Relaxed crystal structures

MnSi2Te4 (R-3m), relaxed in r2SCAN+rVV10:
{"group": "R-3m", "cell": {"a": 3.924, "c": 40.348}, "sites": [["Mn", "3a", 0, 0, 0], ["Si", "6c", 0, 0, 0.2453], ["Te", "6c", 0, 0, 0.1242], ["Te", "6c", 0, 0, 0.3743]]}

HfSn2Se4 (R-3m), relaxed in r2SCAN+rVV10:
{"group": "R-3m", "cell": {"a": 3.808, "c": 47.213}, "sites": [["Hf", "3a", 0, 0, 0], ["Sn", "6c", 0, 0, 0.2332], ["Se", "6c", 0, 0, 0.1333], ["Se", "6c", 0, 0, 0.366]]}

MnSb2Se4 (R-3m), relaxed in r2SCAN+rVV10:
{"group": "R-3m", "cell": {"a": 3.978, "c": 38.943}, "sites": [["Mn", "3a", 0, 0, 0], ["Sb", "6c", 0, 0, 0.2456], ["Se", "6c", 0, 0, 0.1273], ["Se", "6c", 0, 0, 0.3705]]}
